Relaxed structures: P63/mmc Zr(10-11) on I4/mcm Nb5Ge3(101)

3 cells of Zr(10-11) on 1 of Nb5Ge3(101), with [1-10-1] along [1-1-1]; the film is strained by +4.7% and −2.8% in the plane and −0.9% along its normal. The learned potential PET-MAD placed the film on the substrate, for up to three pairs of terminations. DFT then relaxed up to 6 Å on each side of the interface, with the rest of the substrate held and the rest of the film rigid, and the same atoms of each slab alone.

The interface (Ge18Nb30Zr30), relaxed in r2SCAN+rVV10:
78
Lattice="7.6284 0 0 0.8601 7.5797 0 0 0 38.4" pbc="T T F"
Ge 0.877 3.004 7.093
Ge 4.639 4.242 7.295
Nb 0.444 0.417 7.353
Nb 7.16 5.327 7.439
Nb 3.206 1.926 7.673
Ge 5.341 0.264 7.847
Nb 2.182 5.063 8.224
Nb 6.329 2.614 8.715
Ge 3.129 7.363 9.276
Nb 5.304 5.778 9.51
Ge 3.91 3.507 9.65
Nb 8.129 7.268 9.616
Nb 1.449 2.316 9.806
Ge 7.654 4.577 10.079
Nb 4.422 0.959 10.401
Nb 2.441 5.213 11.14
Ge 6.816 1.545 11.543
Nb 5.469 3.845 11.8
Ge 3.026 2.689 11.938
Nb 7.253 6.492 11.921
Nb 1.59 0.386 12.056
Ge 4.586 6.348 12.316
Nb 0.563 3.53 12.726
Nb 4.598 1.079 13.42
Ge 1.435 5.84 13.829
Nb 3.571 4.222 14.089
Ge 2.15 1.92 14.216
Nb 6.394 5.71 14.216
Nb 7.331 0.768 14.344
Ge 5.971 3.083 14.614
Nb 3.576 6.977 15.006
Nb 0.749 3.679 15.718
Ge 5.975 7.559 16.09
Nb 3.752 2.306 16.352
Ge 1.29 1.129 16.496
Nb 5.518 4.928 16.563
Nb 0.756 6.445 16.662
Ge 2.933 4.839 16.864
Nb 6.502 1.93 17.273
Nb 3.79 7.173 17.929
Ge 7.242 4.29 18.378
Nb 1.798 2.794 18.459
Nb 6.632 6.837 18.838
Ge 0.609 0.4 19.005
Nb 4.539 4.298 19.135
Ge 4.212 1.607 19.156
Nb 1.863 5.49 19.348
Nb 6.666 2.107 20.072
Zr 4.802 6.932 21.027
Zr 1.923 1.813 21.142
Zr 7.106 4.664 21.188
Zr 8.118 7.281 21.707
Zr 4.72 2.603 21.885
Zr 2.622 4.865 21.988
Zr 7.396 2.378 23.465
Zr 5.156 5.008 23.748
Zr 2.902 7.479 23.698
Zr 5.119 0.345 24.143
Zr 2.779 2.858 24.234
Zr 8.188 5.392 24.279
Zr 7.582 0.313 26.113
Zr 5.326 2.84 26.113
Zr 3.07 5.366 26.113
Zr 3.011 0.774 26.593
Zr 0.755 3.3 26.593
Zr 6.127 5.827 26.593
Zr 5.525 0.748 28.521
Zr 3.269 3.274 28.521
Zr 1.013 5.801 28.521
Zr 0.929 1.179 29.085
Zr 6.302 3.705 29.085
Zr 4.046 6.232 29.085
Zr 3.593 1.288 30.841
Zr 1.337 3.814 30.841
Zr 6.709 6.341 30.841
Zr 6.602 1.686 31.336
Zr 4.346 4.212 31.336
Zr 2.09 6.739 31.336

The strained slab of P63/mmc Zr(10-11) alone (Zr30), relaxed in r2SCAN+rVV10:
30
Lattice="7.6284 0 0 0.8601 7.5797 0 0 0 23.04" pbc="T T F"
Zr 1.812 1.946 6.519
Zr 7.182 4.474 6.519
Zr 4.927 7.001 6.519
Zr 4.799 2.357 7.01
Zr 2.541 4.883 7.011
Zr 7.916 7.408 7.009
Zr 7.457 2.448 8.803
Zr 5.199 4.975 8.804
Zr 2.943 7.5 8.804
Zr 5.115 0.371 9.381
Zr 2.859 2.897 9.383
Zr 8.231 5.423 9.384
Zr 7.612 0.329 11.282
Zr 5.356 2.856 11.282
Zr 3.099 5.382 11.282
Zr 3.041 0.79 11.762
Zr 0.785 3.316 11.762
Zr 6.157 5.843 11.762
Zr 5.555 0.763 13.69
Zr 3.299 3.29 13.69
Zr 1.043 5.817 13.69
Zr 0.96 1.194 14.254
Zr 6.332 3.721 14.254
Zr 4.076 6.248 14.254
Zr 3.623 1.303 16.01
Zr 1.367 3.83 16.01
Zr 6.739 6.356 16.01
Zr 6.632 1.702 16.505
Zr 4.376 4.228 16.505
Zr 2.12 6.755 16.505

The interface (Ge18Nb30Zr30), relaxed in r2SCAN+rVV10:
78
Lattice="7.6284 0 0 0.8601 7.5797 0 0 0 38.4" pbc="T T F"
Nb 4.054 6.733 7.145
Ge 0.832 3.064 7.404
Ge 4.65 4.177 7.36
Nb 0.674 0.431 7.494
Nb 7.048 5.383 7.64
Ge 5.44 0.34 7.879
Nb 3.188 1.901 7.906
Nb 2.25 5.07 8.449
Nb 6.265 2.652 8.982
Ge 3.089 7.38 9.592
Nb 5.266 5.779 9.66
Nb 8.092 7.26 9.783
Ge 3.882 3.507 9.876
Nb 1.398 2.315 10.057
Ge 7.641 4.604 10.291
Nb 4.423 0.957 10.612
Nb 2.431 5.215 11.381
Ge 6.808 1.533 11.751
Nb 5.458 3.84 12.025
Ge 3.01 2.688 12.152
Nb 7.255 6.478 12.152
Nb 1.59 0.386 12.279
Ge 4.586 6.348 12.539
Nb 0.563 3.53 12.949
Nb 4.598 1.079 13.643
Ge 1.435 5.84 14.052
Nb 3.571 4.222 14.312
Ge 2.15 1.92 14.439
Nb 6.394 5.71 14.439
Nb 7.318 0.773 14.577
Ge 5.959 3.074 14.84
Nb 3.57 6.98 15.227
Nb 0.735 3.681 15.895
Ge 5.995 7.579 16.33
Nb 3.745 2.29 16.58
Ge 1.252 1.137 16.732
Nb 5.514 4.938 16.776
Nb 0.762 6.47 16.933
Ge 2.886 4.809 17.051
Nb 6.492 1.976 17.673
Nb 3.7 7.146 18.145
Ge 7.439 4.35 18.439
Nb 1.882 2.661 18.748
Nb 4.612 4.143 19.091
Nb 6.497 6.726 19.124
Ge 4.271 1.558 19.226
Ge 0.268 0.506 19.5
Nb 2.07 5.427 19.672
Zr 7.639 3.293 20.961
Zr 2.432 0.558 21.126
Zr 5.299 5.715 21.413
Zr 5.564 1.162 21.631
Zr 3.171 3.462 21.651
Zr 0.722 6.324 21.878
Zr 0.333 1.162 23.64
Zr 5.651 3.639 23.632
Zr 3.324 6.045 23.642
Zr 3.387 1.502 24.105
Zr 1.076 4.034 24.11
Zr 6.406 6.679 24.2
Zr 5.838 1.513 26.064
Zr 3.582 4.039 26.064
Zr 1.326 6.566 26.064
Zr 1.268 1.973 26.544
Zr 6.64 4.5 26.544
Zr 4.384 7.026 26.544
Zr 3.782 1.947 28.472
Zr 1.526 4.474 28.472
Zr 6.898 7 28.472
Zr 6.814 2.378 29.036
Zr 4.558 4.905 29.036
Zr 2.302 7.431 29.036
Zr 1.849 2.487 30.792
Zr 7.222 5.013 30.792
Zr 4.965 7.54 30.792
Zr 7.115 0.359 31.287
Zr 4.859 2.885 31.287
Zr 2.603 5.412 31.287

The interface (Ge18Nb30Zr30), relaxed in r2SCAN+rVV10:
78
Lattice="7.6284 0 0 0.8601 7.5797 0 0 0 38.4" pbc="T T F"
Nb 6.143 2.37 6.947
Nb 4.055 6.797 7.609
Ge 0.91 3.072 7.738
Ge 4.607 4.26 7.691
Nb 0.635 0.473 8.017
Nb 7.085 5.298 8.127
Ge 5.484 0.276 8.441
Nb 3.274 1.92 8.382
Nb 2.271 5.077 8.936
Nb 6.289 2.666 9.539
Ge 3.114 7.385 10.085
Nb 5.274 5.745 10.176
Nb 8.115 7.254 10.341
Ge 3.887 3.501 10.373
Nb 1.42 2.322 10.533
Ge 7.681 4.617 10.802
Nb 4.432 0.94 11.144
Nb 2.449 5.221 11.892
Ge 6.825 1.535 12.274
Nb 5.458 3.84 12.533
Ge 3.01 2.688 12.661
Nb 7.255 6.478 12.661
Nb 1.59 0.386 12.788
Ge 4.586 6.348 13.048
Nb 0.563 3.53 13.457
Nb 4.598 1.079 14.151
Ge 1.435 5.84 14.561
Nb 3.567 4.215 14.822
Ge 2.148 1.909 14.952
Nb 6.389 5.697 14.953
Nb 7.318 0.774 15.076
Ge 5.956 3.068 15.369
Nb 3.557 6.969 15.771
Nb 0.743 3.683 16.418
Ge 5.117 0.005 16.817
Nb 3.732 2.292 17.129
Ge 1.258 1.159 17.252
Nb 5.513 4.939 17.283
Nb 0.741 6.45 17.341
Ge 2.867 4.815 17.656
Nb 6.466 1.984 18.107
Nb 3.734 7.124 18.667
Ge 7.469 4.338 18.967
Nb 1.862 2.705 19.336
Nb 6.565 6.722 19.513
Ge 0.465 0.398 19.604
Nb 4.651 4.135 19.592
Ge 4.198 1.448 19.852
Zr 1.875 5.573 20.644
Zr 6.351 1.179 21.507
Zr 7.148 3.955 21.707
Zr 4.839 6.437 21.721
Zr 1.843 1.113 21.899
Zr 3.915 3.436 21.903
Zr 7.396 6.402 23.63
Zr 1.897 3.737 23.873
Zr 4.197 1.216 23.954
Zr 2.844 6.598 24.171
Zr 7.329 1.726 24.339
Zr 5.15 4.274 24.417
Zr 2.208 1.66 26.259
Zr 7.58 4.187 26.259
Zr 5.324 6.713 26.259
Zr 5.265 2.121 26.738
Zr 3.009 4.647 26.738
Zr 8.382 7.174 26.738
Zr 7.78 2.095 28.667
Zr 5.524 4.621 28.667
Zr 3.267 7.148 28.667
Zr 3.184 2.526 29.23
Zr 0.928 5.052 29.23
Zr 6.3 7.579 29.23
Zr 0.475 0.108 30.986
Zr 5.847 2.635 30.986
Zr 3.591 5.161 30.986
Zr 3.484 0.506 31.482
Zr 1.228 3.033 31.482
Zr 6.6 5.559 31.482
